Relaxed structures from a DFT study of an adlayer of CHC on Si-terminated IrSi(011) (axes b < a < c)

They can include metastable forms and reference structures, such as a clean host or a free molecule. Learned potentials proposed many of the starting structures, and made any amorphous part.

A slab (C2HIr48Si48), relaxed in rev-vdW-DF2 with the first 48 atoms held:
99
Lattice="13.176 0 0 -5.5698 11.9409 0 0 0 25" pbc="T T F"
Si 6.923 2.416 6
Si -0.296 2.818 6
Si 2.237 5.401 6
Si 8.194 5.803 6
Si -2.449 8.386 6
Si 3.507 8.788 6
Si 6.04 11.371 6
Si -1.179 11.774 6
Ir 0.398 0.6 6.788
Ir 4.62 2.107 6.788
Ir 8.888 3.585 6.788
Ir -0.066 5.092 6.788
Ir 4.201 6.571 6.788
Ir 8.423 8.078 6.788
Ir -0.485 9.556 6.788
Ir 3.737 11.063 6.788
Ir 6.696 0.194 7.05
Ir 10.963 1.672 7.05
Ir 2.009 3.179 7.05
Ir 6.277 4.657 7.05
Ir -2.677 6.164 7.05
Ir 1.59 7.643 7.05
Ir 5.812 9.15 7.05
Ir -3.096 10.628 7.05
Si 2.703 0.961 7.837
Si 8.66 1.364 7.837
Si 11.193 3.947 7.837
Si 3.973 4.349 7.837
Si 6.506 6.932 7.837
Si -0.713 7.334 7.837
Si 1.82 9.917 7.837
Si 7.777 10.319 7.837
Si 12.434 0.724 8.916
Si 5.215 1.126 8.916
Si 7.747 3.709 8.916
Si 0.528 4.111 8.916
Si 3.061 6.694 8.916
Si 9.018 7.096 8.916
Si -1.625 9.68 8.916
Si 4.331 10.082 8.916
Ir 10.131 0.415 9.704
Ir 1.222 1.894 9.704
Ir 5.444 3.401 9.704
Ir 9.712 4.879 9.704
Ir 0.758 6.386 9.704
Ir 5.025 7.864 9.704
Ir -3.929 9.371 9.704
Ir 0.339 10.849 9.704
Ir 7.52 1.495 9.912
Ir -1.378 2.971 9.904
Ir 2.845 4.494 9.927
Ir -1.853 7.469 9.913
Ir 2.429 8.941 9.909
Ir 6.642 10.471 9.934
Ir -2.257 11.931 9.902
Ir 7.132 5.992 9.954
Si 3.508 2.265 10.735
Si 9.505 2.642 10.72
Si -1.186 5.25 10.734
Si 4.828 5.634 10.716
Si 7.32 8.27 10.715
Si 0.13 8.617 10.723
Si 2.63 11.216 10.728
Si -4.532 11.604 10.715
Si 0.091 2.119 11.878
Si 6.114 2.405 11.874
Si 8.575 5.048 11.868
Si 1.387 5.421 11.867
Si 3.922 8.017 11.907
Si -3.3 8.423 11.892
Si -0.783 11.041 11.871
Si 5.229 11.391 11.857
Ir 6.251 4.733 12.525
Ir 5.959 9.173 12.521
Ir -3.087 10.766 12.549
Ir 6.839 0.213 12.581
Ir 10.961 1.792 12.55
Ir 2.138 3.218 12.584
Ir -2.577 6.207 12.574
Ir 1.582 7.763 12.552
Ir 7.459 11.789 12.738
Ir 4.171 1.275 12.776
Ir 8.359 2.809 12.774
Ir -0.531 4.291 12.796
Ir 3.619 5.774 12.751
Ir 7.915 7.211 12.778
Ir -1.033 8.794 12.771
Ir 3.304 10.227 12.767
Si 9.093 0.571 13.405
Si 1.826 1.002 13.403
Si 4.397 3.536 13.418
Si 10.318 3.983 13.412
Si -0.309 6.574 13.407
Si 0.956 9.944 13.399
Si 8.252 9.677 13.542
Si 5.537 6.675 13.675
C 6.477 8.093 14.243
C 7.792 8.343 14.734
H 8.247 7.875 15.61

A slab (C2HIr48Si48), relaxed in rev-vdW-DF2 with the first 48 atoms held:
99
Lattice="13.176 0 0 -5.5698 11.9409 0 0 0 25" pbc="T T F"
Si 6.923 2.416 6
Si -0.296 2.818 6
Si 2.237 5.401 6
Si 8.194 5.803 6
Si -2.449 8.386 6
Si 3.507 8.788 6
Si 6.04 11.371 6
Si -1.179 11.774 6
Ir 0.398 0.6 6.788
Ir 4.62 2.107 6.788
Ir 8.888 3.585 6.788
Ir -0.066 5.092 6.788
Ir 4.201 6.571 6.788
Ir 8.423 8.078 6.788
Ir -0.485 9.556 6.788
Ir 3.737 11.063 6.788
Ir 6.696 0.194 7.05
Ir 10.963 1.672 7.05
Ir 2.009 3.179 7.05
Ir 6.277 4.657 7.05
Ir -2.677 6.164 7.05
Ir 1.59 7.643 7.05
Ir 5.812 9.15 7.05
Ir -3.096 10.628 7.05
Si 2.703 0.961 7.837
Si 8.66 1.364 7.837
Si 11.193 3.947 7.837
Si 3.973 4.349 7.837
Si 6.506 6.932 7.837
Si -0.713 7.334 7.837
Si 1.82 9.917 7.837
Si 7.777 10.319 7.837
Si 12.434 0.724 8.916
Si 5.215 1.126 8.916
Si 7.747 3.709 8.916
Si 0.528 4.111 8.916
Si 3.061 6.694 8.916
Si 9.018 7.096 8.916
Si -1.625 9.68 8.916
Si 4.331 10.082 8.916
Ir 10.131 0.415 9.704
Ir 1.222 1.894 9.704
Ir 5.444 3.401 9.704
Ir 9.712 4.879 9.704
Ir 0.758 6.386 9.704
Ir 5.025 7.864 9.704
Ir -3.929 9.371 9.704
Ir 0.339 10.849 9.704
Ir -1.369 2.983 9.914
Ir 2.836 4.481 9.916
Ir 7.112 5.959 9.903
Ir -1.848 7.474 9.912
Ir 2.448 8.968 9.95
Ir 6.639 10.464 9.913
Ir -2.25 11.934 9.911
Ir 7.52 1.513 9.971
Si 9.538 2.646 10.726
Si -1.177 5.261 10.746
Si 4.82 5.625 10.731
Si 7.313 8.238 10.735
Si 0.134 8.626 10.721
Si 2.595 11.272 10.727
Si -4.55 11.607 10.728
Si 3.513 2.265 10.752
Si 0.13 2.128 11.874
Si 6.126 2.453 11.876
Si 8.599 5.144 11.872
Si 1.441 5.424 11.884
Si 3.893 8.024 11.867
Si -3.268 8.445 11.871
Si -0.718 11.071 11.904
Si 5.194 11.456 11.903
Ir 1.563 7.75 12.534
Ir 11.007 1.839 12.586
Ir 2.171 3.237 12.615
Ir 6.294 4.812 12.562
Ir -2.532 6.248 12.596
Ir 5.931 9.223 12.55
Ir -3.076 10.791 12.556
Ir 6.869 0.272 12.724
Ir 8.36 2.879 12.745
Ir 3.247 10.206 12.685
Ir 4.207 1.315 12.811
Ir -0.504 4.298 12.795
Ir 3.686 5.824 12.797
Ir 7.981 7.311 12.808
Ir -1.035 8.812 12.753
Ir 7.475 11.816 12.777
Si 1.853 1.018 13.411
Si 4.428 3.598 13.422
Si 10.328 4.044 13.413
Si -0.28 6.575 13.425
Si 5.656 7.002 13.412
Si 8.196 9.596 13.388
Si 0.909 9.825 13.584
Si 9.218 0.866 13.657
C 2.689 11.422 14.281
C 1.383 11.168 14.769
H 0.92 11.655 15.631

A slab (C2HIr48Si48), relaxed in rev-vdW-DF2 with the first 48 atoms held:
99
Lattice="13.176 0 0 -5.5698 11.9409 0 0 0 25" pbc="T T F"
Si 6.923 2.416 6
Si -0.296 2.818 6
Si 2.237 5.401 6
Si 8.194 5.803 6
Si -2.449 8.386 6
Si 3.507 8.788 6
Si 6.04 11.371 6
Si -1.179 11.774 6
Ir 0.398 0.6 6.788
Ir 4.62 2.107 6.788
Ir 8.888 3.585 6.788
Ir -0.066 5.092 6.788
Ir 4.201 6.571 6.788
Ir 8.423 8.078 6.788
Ir -0.485 9.556 6.788
Ir 3.737 11.063 6.788
Ir 6.696 0.194 7.05
Ir 10.963 1.672 7.05
Ir 2.009 3.179 7.05
Ir 6.277 4.657 7.05
Ir -2.677 6.164 7.05
Ir 1.59 7.643 7.05
Ir 5.812 9.15 7.05
Ir -3.096 10.628 7.05
Si 2.703 0.961 7.837
Si 8.66 1.364 7.837
Si 11.193 3.947 7.837
Si 3.973 4.349 7.837
Si 6.506 6.932 7.837
Si -0.713 7.334 7.837
Si 1.82 9.917 7.837
Si 7.777 10.319 7.837
Si 12.434 0.724 8.916
Si 5.215 1.126 8.916
Si 7.747 3.709 8.916
Si 0.528 4.111 8.916
Si 3.061 6.694 8.916
Si 9.018 7.096 8.916
Si -1.625 9.68 8.916
Si 4.331 10.082 8.916
Ir 10.131 0.415 9.704
Ir 1.222 1.894 9.704
Ir 5.444 3.401 9.704
Ir 9.712 4.879 9.704
Ir 0.758 6.386 9.704
Ir 5.025 7.864 9.704
Ir -3.929 9.371 9.704
Ir 0.339 10.849 9.704
Ir 7.524 1.499 9.915
Ir -1.378 2.975 9.908
Ir 2.843 4.495 9.921
Ir 7.116 5.967 9.905
Ir -1.848 7.476 9.911
Ir 2.434 8.95 9.916
Ir -2.252 11.937 9.909
Ir 6.641 10.457 9.957
Si 3.512 2.274 10.747
Si 9.505 2.651 10.739
Si -1.181 5.257 10.733
Si 4.826 5.641 10.727
Si 0.133 8.624 10.742
Si -4.516 11.596 10.723
Si 7.326 8.238 10.763
Si 2.628 11.226 10.753
Si 0.109 2.164 11.879
Si 6.138 2.471 11.878
Si 8.586 5.124 11.872
Si 1.413 5.477 11.871
Si 3.957 8.107 11.904
Si -3.239 8.511 11.891
Si -0.752 11.106 11.88
Si 5.247 11.448 11.863
Ir 6.287 4.83 12.546
Ir 6.862 0.279 12.614
Ir 10.983 1.849 12.584
Ir 2.152 3.275 12.595
Ir -2.569 6.276 12.574
Ir 1.616 7.818 12.578
Ir 5.998 9.255 12.638
Ir -3.047 10.838 12.609
Ir 7.494 11.84 12.724
Ir 4.201 1.35 12.807
Ir 8.373 2.875 12.796
Ir -0.515 4.348 12.808
Ir 3.641 5.832 12.773
Ir -0.997 8.855 12.806
Ir 3.327 10.296 12.814
Ir 8.011 7.355 12.857
Si 9.115 0.641 13.422
Si 1.843 1.066 13.415
Si 4.419 3.614 13.419
Si 10.334 4.05 13.408
Si -0.287 6.627 13.405
Si 0.988 10.004 13.413
Si 5.568 6.829 13.578
Si 8.336 9.696 13.603
C 6.626 8.04 14.341
C 6.992 9.288 14.844
H 6.502 9.814 15.669

A slab (C8H4Ir48Si48), relaxed in rev-vdW-DF2 with the first 48 atoms held:
108
Lattice="13.176 0 0 -5.5698 11.9409 0 0 0 25" pbc="T T F"
Si 6.923 2.416 6
Si -0.296 2.818 6
Si 2.237 5.401 6
Si 8.194 5.803 6
Si -2.449 8.386 6
Si 3.507 8.788 6
Si 6.04 11.371 6
Si -1.179 11.774 6
Ir 0.398 0.6 6.788
Ir 4.62 2.107 6.788
Ir 8.888 3.585 6.788
Ir -0.066 5.092 6.788
Ir 4.201 6.571 6.788
Ir 8.423 8.078 6.788
Ir -0.485 9.556 6.788
Ir 3.737 11.063 6.788
Ir 6.696 0.194 7.05
Ir 10.963 1.672 7.05
Ir 2.009 3.179 7.05
Ir 6.277 4.657 7.05
Ir -2.677 6.164 7.05
Ir 1.59 7.643 7.05
Ir 5.812 9.15 7.05
Ir -3.096 10.628 7.05
Si 2.703 0.961 7.837
Si 8.66 1.364 7.837
Si 11.193 3.947 7.837
Si 3.973 4.349 7.837
Si 6.506 6.932 7.837
Si -0.713 7.334 7.837
Si 1.82 9.917 7.837
Si 7.777 10.319 7.837
Si 12.434 0.724 8.916
Si 5.215 1.126 8.916
Si 7.747 3.709 8.916
Si 0.528 4.111 8.916
Si 3.061 6.694 8.916
Si 9.018 7.096 8.916
Si -1.625 9.68 8.916
Si 4.331 10.082 8.916
Ir 10.131 0.415 9.704
Ir 1.222 1.894 9.704
Ir 5.444 3.401 9.704
Ir 9.712 4.879 9.704
Ir 0.758 6.386 9.704
Ir 5.025 7.864 9.704
Ir -3.929 9.371 9.704
Ir 0.339 10.849 9.704
Ir 7.516 1.508 9.947
Ir 2.83 4.493 9.947
Ir 7.128 5.962 9.95
Ir -1.856 7.478 9.947
Ir 6.633 10.464 9.947
Ir -2.244 11.933 9.95
Ir -1.361 2.977 9.95
Ir 2.442 8.948 9.95
Si 3.501 2.278 10.671
Si 9.527 2.634 10.675
Si -1.185 5.263 10.671
Si 4.84 5.619 10.675
Si 7.304 8.249 10.671
Si 0.154 8.604 10.675
Si 2.618 11.234 10.671
Si -4.533 11.59 10.675
Si 5.975 2.295 11.845
Si 1.288 5.28 11.846
Si -3.398 8.266 11.845
Si 5.091 11.251 11.846
Si 0.07 1.934 11.889
Si 8.559 4.92 11.888
Si 3.873 7.905 11.889
Si -0.814 10.89 11.888
Ir 6.765 0.114 12.466
Ir 10.899 1.625 12.468
Ir 2.078 3.1 12.467
Ir 6.212 4.61 12.468
Ir -2.608 6.085 12.466
Ir 1.526 7.595 12.468
Ir 5.881 9.07 12.467
Ir -3.16 10.581 12.468
Ir 4.022 1.116 12.698
Ir 8.249 2.667 12.666
Ir -0.665 4.101 12.698
Ir 3.563 5.652 12.667
Ir 7.825 7.086 12.698
Ir -1.124 8.637 12.666
Ir 3.139 10.071 12.698
Ir 7.366 11.622 12.667
Si 9.06 0.557 13.504
Si 4.374 3.541 13.504
Si -0.313 6.527 13.504
Si 8.178 9.512 13.504
Si 1.66 0.479 13.722
Si 10.149 3.464 13.721
Si 5.463 6.449 13.721
Si 0.776 9.434 13.721
C 2.576 1.974 14.163
C -2.111 4.959 14.162
C 6.379 7.945 14.163
C 1.692 10.929 14.162
C 3.89 2.207 14.679
C -0.797 5.193 14.679
C 7.693 8.178 14.679
C 3.006 11.164 14.679
H 4.336 1.714 15.546
H -0.352 4.701 15.547
H 8.139 7.685 15.546
H 3.451 10.672 15.547

A slab (C8H4Ir48Si48), relaxed in rev-vdW-DF2 with the first 48 atoms held:
108
Lattice="13.176 0 0 -5.5698 11.9409 0 0 0 25" pbc="T T F"
Si 6.923 2.416 6
Si -0.296 2.818 6
Si 2.237 5.401 6
Si 8.194 5.803 6
Si -2.449 8.386 6
Si 3.507 8.788 6
Si 6.04 11.371 6
Si -1.179 11.774 6
Ir 0.398 0.6 6.788
Ir 4.62 2.107 6.788
Ir 8.888 3.585 6.788
Ir -0.066 5.092 6.788
Ir 4.201 6.571 6.788
Ir 8.423 8.078 6.788
Ir -0.485 9.556 6.788
Ir 3.737 11.063 6.788
Ir 6.696 0.194 7.05
Ir 10.963 1.672 7.05
Ir 2.009 3.179 7.05
Ir 6.277 4.657 7.05
Ir -2.677 6.164 7.05
Ir 1.59 7.643 7.05
Ir 5.812 9.15 7.05
Ir -3.096 10.628 7.05
Si 2.703 0.961 7.837
Si 8.66 1.364 7.837
Si 11.193 3.947 7.837
Si 3.973 4.349 7.837
Si 6.506 6.932 7.837
Si -0.713 7.334 7.837
Si 1.82 9.917 7.837
Si 7.777 10.319 7.837
Si 12.434 0.724 8.916
Si 5.215 1.126 8.916
Si 7.747 3.709 8.916
Si 0.528 4.111 8.916
Si 3.061 6.694 8.916
Si 9.018 7.096 8.916
Si -1.625 9.68 8.916
Si 4.331 10.082 8.916
Ir 10.131 0.415 9.704
Ir 1.222 1.894 9.704
Ir 5.444 3.401 9.704
Ir 9.712 4.879 9.704
Ir 0.758 6.386 9.704
Ir 5.025 7.864 9.704
Ir -3.929 9.371 9.704
Ir 0.339 10.849 9.704
Ir 7.517 1.509 9.948
Ir -1.364 2.971 9.948
Ir 2.828 4.498 9.948
Ir 7.121 5.958 9.948
Ir -1.855 7.479 9.948
Ir 2.44 8.941 9.948
Ir 6.631 10.468 9.948
Ir -2.252 11.928 9.949
Si 3.497 2.28 10.668
Si 9.52 2.64 10.668
Si -1.199 5.265 10.673
Si 4.837 5.617 10.673
Si 7.3 8.251 10.668
Si 0.147 8.611 10.668
Si 2.604 11.236 10.673
Si -4.536 11.588 10.674
Si 0.064 1.926 11.876
Si 5.964 2.286 11.854
Si 8.482 4.878 11.853
Si 1.276 5.35 11.876
Si 3.868 7.896 11.876
Si -3.41 8.256 11.853
Si -0.891 10.848 11.853
Si 5.079 11.32 11.876
Ir 6.677 0.078 12.48
Ir 10.886 1.697 12.457
Ir 2.064 3.12 12.457
Ir 6.18 4.592 12.48
Ir -2.696 6.049 12.48
Ir 1.513 7.667 12.457
Ir 5.867 9.09 12.456
Ir -3.193 10.562 12.48
Ir 3.984 1.108 12.691
Ir 8.251 2.586 12.692
Ir -0.61 4.113 12.658
Ir 3.544 5.663 12.658
Ir 7.786 7.078 12.691
Ir -1.122 8.556 12.692
Ir 3.193 10.084 12.658
Ir 7.346 11.634 12.659
Si 4.336 3.532 13.498
Si 10.3 3.93 13.498
Si 8.139 9.502 13.498
Si 0.926 9.9 13.498
Si 8.657 0.183 13.745
Si 1.634 0.459 13.745
Si -0.717 6.153 13.746
Si 5.438 6.428 13.746
C 9.648 1.644 14.145
C 2.539 1.975 14.145
C 0.276 7.614 14.145
C 6.342 7.946 14.145
C 3.854 2.196 14.668
C 9.292 2.929 14.668
C 7.657 8.166 14.668
C -0.081 8.899 14.668
H 4.294 1.7 15.537
H 8.657 3.118 15.536
H 8.096 7.671 15.537
H -0.716 9.088 15.537

A slab (C8H4Ir48Si48), relaxed in rev-vdW-DF2 with the first 48 atoms held:
108
Lattice="13.176 0 0 -5.5698 11.9409 0 0 0 25" pbc="T T F"
Si 6.923 2.416 6
Si -0.296 2.818 6
Si 2.237 5.401 6
Si 8.194 5.803 6
Si -2.449 8.386 6
Si 3.507 8.788 6
Si 6.04 11.371 6
Si -1.179 11.774 6
Ir 0.398 0.6 6.788
Ir 4.62 2.107 6.788
Ir 8.888 3.585 6.788
Ir -0.066 5.092 6.788
Ir 4.201 6.571 6.788
Ir 8.423 8.078 6.788
Ir -0.485 9.556 6.788
Ir 3.737 11.063 6.788
Ir 6.696 0.194 7.05
Ir 10.963 1.672 7.05
Ir 2.009 3.179 7.05
Ir 6.277 4.657 7.05
Ir -2.677 6.164 7.05
Ir 1.59 7.643 7.05
Ir 5.812 9.15 7.05
Ir -3.096 10.628 7.05
Si 2.703 0.961 7.837
Si 8.66 1.364 7.837
Si 11.193 3.947 7.837
Si 3.973 4.349 7.837
Si 6.506 6.932 7.837
Si -0.713 7.334 7.837
Si 1.82 9.917 7.837
Si 7.777 10.319 7.837
Si 12.434 0.724 8.916
Si 5.215 1.126 8.916
Si 7.747 3.709 8.916
Si 0.528 4.111 8.916
Si 3.061 6.694 8.916
Si 9.018 7.096 8.916
Si -1.625 9.68 8.916
Si 4.331 10.082 8.916
Ir 10.131 0.415 9.704
Ir 1.222 1.894 9.704
Ir 5.444 3.401 9.704
Ir 9.712 4.879 9.704
Ir 0.758 6.386 9.704
Ir 5.025 7.864 9.704
Ir -3.929 9.371 9.704
Ir 0.339 10.849 9.704
Ir -1.367 2.963 9.902
Ir 2.835 4.496 9.945
Ir 7.125 5.965 9.936
Ir -1.855 7.465 9.921
Ir 6.635 10.469 9.948
Ir -2.243 11.934 9.949
Ir 7.527 1.529 9.999
Ir 2.442 8.956 9.96
Si 3.503 2.275 10.671
Si 9.543 2.652 10.681
Si -1.189 5.239 10.695
Si 4.84 5.628 10.673
Si 7.303 8.25 10.674
Si 0.136 8.599 10.687
Si 2.611 11.241 10.692
Si -4.533 11.595 10.674
Si 5.974 2.281 11.845
Si 1.332 5.3 11.838
Si 5.097 11.301 11.845
Si 0.077 1.955 11.889
Si 8.538 4.927 11.855
Si 3.869 7.924 11.899
Si -3.394 8.257 11.855
Si -0.816 10.864 11.886
Ir 6.192 4.618 12.447
Ir 6.746 0.08 12.511
Ir 10.897 1.721 12.479
Ir 2.108 3.102 12.474
Ir -2.625 6.06 12.505
Ir 1.515 7.613 12.481
Ir 5.884 9.094 12.463
Ir -3.169 10.588 12.464
Ir 4.038 1.106 12.701
Ir 8.207 2.636 12.743
Ir -0.566 4.138 12.701
Ir 3.572 5.672 12.673
Ir 7.822 7.09 12.704
Ir -1.133 8.614 12.694
Ir 3.161 10.096 12.718
Ir 7.355 11.652 12.665
Si -0.36 6.402 13.416
Si 9.134 0.576 13.544
Si 4.37 3.549 13.505
Si 8.167 9.529 13.497
Si 10.383 3.877 13.585
Si 1.663 0.492 13.714
Si 5.473 6.46 13.726
Si 0.767 9.514 13.666
C 2.597 1.97 14.165
C 6.376 7.964 14.161
C 1.72 10.945 14.206
C 8.508 3.282 14.533
C 3.914 2.2 14.676
C 7.694 8.192 14.673
C 3.034 11.183 14.706
C 9.42 3.874 15.244
H 4.364 1.711 15.544
H 8.141 7.704 15.542
H 3.485 10.691 15.572
H 9.598 4.267 16.238

A slab (C16H8Ir48Si48), relaxed in rev-vdW-DF2 with the first 48 atoms held:
120
Lattice="13.176 0 0 -5.5698 11.9409 0 0 0 25" pbc="T T F"
Si 6.923 2.416 6
Si -0.296 2.818 6
Si 2.237 5.401 6
Si 8.194 5.803 6
Si -2.449 8.386 6
Si 3.507 8.788 6
Si 6.04 11.371 6
Si -1.179 11.774 6
Ir 0.398 0.6 6.788
Ir 4.62 2.107 6.788
Ir 8.888 3.585 6.788
Ir -0.066 5.092 6.788
Ir 4.201 6.571 6.788
Ir 8.423 8.078 6.788
Ir -0.485 9.556 6.788
Ir 3.737 11.063 6.788
Ir 6.696 0.194 7.05
Ir 10.963 1.672 7.05
Ir 2.009 3.179 7.05
Ir 6.277 4.657 7.05
Ir -2.677 6.164 7.05
Ir 1.59 7.643 7.05
Ir 5.812 9.15 7.05
Ir -3.096 10.628 7.05
Si 2.703 0.961 7.837
Si 8.66 1.364 7.837
Si 11.193 3.947 7.837
Si 3.973 4.349 7.837
Si 6.506 6.932 7.837
Si -0.713 7.334 7.837
Si 1.82 9.917 7.837
Si 7.777 10.319 7.837
Si 12.434 0.724 8.916
Si 5.215 1.126 8.916
Si 7.747 3.709 8.916
Si 0.528 4.111 8.916
Si 3.061 6.694 8.916
Si 9.018 7.096 8.916
Si -1.625 9.68 8.916
Si 4.331 10.082 8.916
Ir 10.131 0.415 9.704
Ir 1.222 1.894 9.704
Ir 5.444 3.401 9.704
Ir 9.712 4.879 9.704
Ir 0.758 6.386 9.704
Ir 5.025 7.864 9.704
Ir -3.929 9.371 9.704
Ir 0.339 10.849 9.704
Ir -1.353 2.976 9.949
Ir 7.136 5.962 9.949
Ir 2.45 8.947 9.949
Ir -2.236 11.932 9.949
Ir 7.481 1.481 9.985
Ir 2.795 4.466 9.985
Ir -1.892 7.451 9.985
Ir 6.598 10.437 9.985
Si 9.526 2.63 10.617
Si 4.839 5.616 10.617
Si 0.153 8.601 10.617
Si -4.534 11.586 10.617
Si 3.493 2.284 10.691
Si -1.194 5.269 10.691
Si 7.296 8.255 10.691
Si 2.609 11.24 10.691
Si -0.014 1.839 11.811
Si 8.476 4.824 11.811
Si 3.79 7.809 11.811
Si -0.897 10.794 11.811
Si 5.942 2.317 11.888
Si 1.255 5.302 11.888
Si -3.431 8.287 11.888
Si 5.058 11.272 11.888
Ir 10.865 1.63 12.367
Ir 6.178 4.615 12.367
Ir 1.492 7.6 12.367
Ir -3.194 10.585 12.367
Ir 8.237 2.528 12.595
Ir 3.55 5.513 12.595
Ir -1.136 8.499 12.595
Ir 7.353 11.484 12.595
Ir 6.588 0.042 12.686
Ir 4.014 1.118 12.657
Ir 1.902 3.027 12.686
Ir -0.672 4.103 12.657
Ir -2.785 6.012 12.685
Ir 7.817 7.088 12.657
Ir 5.705 8.997 12.686
Ir 3.131 10.073 12.657
Si 1.784 0.739 13.459
Si 10.273 3.725 13.459
Si 5.587 6.71 13.459
Si 0.901 9.695 13.459
C 9.547 1.484 13.979
C 4.861 4.469 13.979
C 0.175 7.455 13.979
C -4.512 10.44 13.979
Si 4.012 2.856 14.208
Si -0.675 5.842 14.207
Si 7.815 8.827 14.208
Si 3.129 11.811 14.209
C 6.654 0.236 14.595
C 9.231 2.752 14.6
C 1.968 3.222 14.595
C 4.544 5.738 14.601
C -2.719 6.207 14.595
C -0.142 8.723 14.601
C 5.771 9.192 14.595
C -4.828 11.708 14.601
H 8.599 2.897 15.481
H 3.913 5.882 15.482
H -0.773 8.868 15.482
H -5.46 11.852 15.482
C 7.359 0.077 15.66
C 2.672 3.062 15.66
C -2.014 6.046 15.66
C 6.475 9.032 15.66
H 7.361 0.021 16.74
H 2.674 3.006 16.74
H -2.012 5.988 16.74
H 6.478 8.975 16.74

A slab (C16H8Ir48Si48), relaxed in rev-vdW-DF2 with the first 48 atoms held:
120
Lattice="13.176 0 0 -5.5698 11.9409 0 0 0 25" pbc="T T F"
Si 6.923 2.416 6
Si -0.296 2.818 6
Si 2.237 5.401 6
Si 8.194 5.803 6
Si -2.449 8.386 6
Si 3.507 8.788 6
Si 6.04 11.371 6
Si -1.179 11.774 6
Ir 0.398 0.6 6.788
Ir 4.62 2.107 6.788
Ir 8.888 3.585 6.788
Ir -0.066 5.092 6.788
Ir 4.201 6.571 6.788
Ir 8.423 8.078 6.788
Ir -0.485 9.556 6.788
Ir 3.737 11.063 6.788
Ir 6.696 0.194 7.05
Ir 10.963 1.672 7.05
Ir 2.009 3.179 7.05
Ir 6.277 4.657 7.05
Ir -2.677 6.164 7.05
Ir 1.59 7.643 7.05
Ir 5.812 9.15 7.05
Ir -3.096 10.628 7.05
Si 2.703 0.961 7.837
Si 8.66 1.364 7.837
Si 11.193 3.947 7.837
Si 3.973 4.349 7.837
Si 6.506 6.932 7.837
Si -0.713 7.334 7.837
Si 1.82 9.917 7.837
Si 7.777 10.319 7.837
Si 12.434 0.724 8.916
Si 5.215 1.126 8.916
Si 7.747 3.709 8.916
Si 0.528 4.111 8.916
Si 3.061 6.694 8.916
Si 9.018 7.096 8.916
Si -1.625 9.68 8.916
Si 4.331 10.082 8.916
Ir 10.131 0.415 9.704
Ir 1.222 1.894 9.704
Ir 5.444 3.401 9.704
Ir 9.712 4.879 9.704
Ir 0.758 6.386 9.704
Ir 5.025 7.864 9.704
Ir -3.929 9.371 9.704
Ir 0.339 10.849 9.704
Ir -1.353 2.977 9.949
Ir 7.136 5.962 9.949
Ir 2.45 8.947 9.949
Ir -2.237 11.932 9.949
Ir 7.481 1.481 9.985
Ir 2.795 4.466 9.985
Ir -1.892 7.452 9.985
Ir 6.598 10.437 9.985
Si 9.526 2.63 10.617
Si 4.84 5.615 10.617
Si 0.153 8.601 10.617
Si -4.533 11.586 10.617
Si 3.493 2.285 10.691
Si -1.194 5.27 10.691
Si 7.295 8.255 10.691
Si 2.609 11.24 10.691
Si -0.012 1.839 11.811
Si 8.477 4.824 11.811
Si 3.79 7.809 11.811
Si -0.896 10.794 11.811
Si 5.942 2.317 11.888
Si 1.256 5.303 11.889
Si -3.431 8.288 11.888
Si 5.059 11.273 11.889
Ir 10.866 1.63 12.367
Ir 6.179 4.615 12.367
Ir 1.493 7.601 12.367
Ir -3.193 10.586 12.368
Ir 8.238 2.528 12.595
Ir 3.551 5.514 12.595
Ir -1.136 8.498 12.596
Ir 7.354 11.484 12.596
Ir 6.589 0.043 12.685
Ir 4.015 1.118 12.657
Ir 1.903 3.028 12.686
Ir -0.672 4.104 12.657
Ir -2.784 6.013 12.685
Ir 7.818 7.089 12.657
Ir 5.705 8.998 12.685
Ir 3.131 10.074 12.657
Si 1.784 0.74 13.459
Si 10.274 3.725 13.458
Si 5.588 6.71 13.458
Si 0.9 9.696 13.459
C 9.549 1.484 13.98
C 4.863 4.47 13.98
C 0.176 7.455 13.98
C -4.511 10.44 13.98
Si 4.013 2.857 14.208
Si -0.675 5.843 14.207
Si 7.815 8.828 14.207
Si 3.13 11.812 14.208
C 6.656 0.237 14.596
C 9.233 2.753 14.601
C 1.969 3.221 14.596
C 4.547 5.738 14.602
C -2.719 6.207 14.596
C -0.139 8.723 14.602
C 5.771 9.192 14.596
C -4.826 11.708 14.602
H 8.603 2.899 15.483
H 3.917 5.884 15.483
H -0.769 8.868 15.484
H -5.456 11.853 15.484
C 7.359 0.075 15.661
C 2.672 3.06 15.661
C -2.016 6.047 15.661
C 6.474 9.031 15.661
H 7.362 0.022 16.741
H 2.676 3.006 16.741
H -2.012 5.994 16.741
H 6.479 8.978 16.741
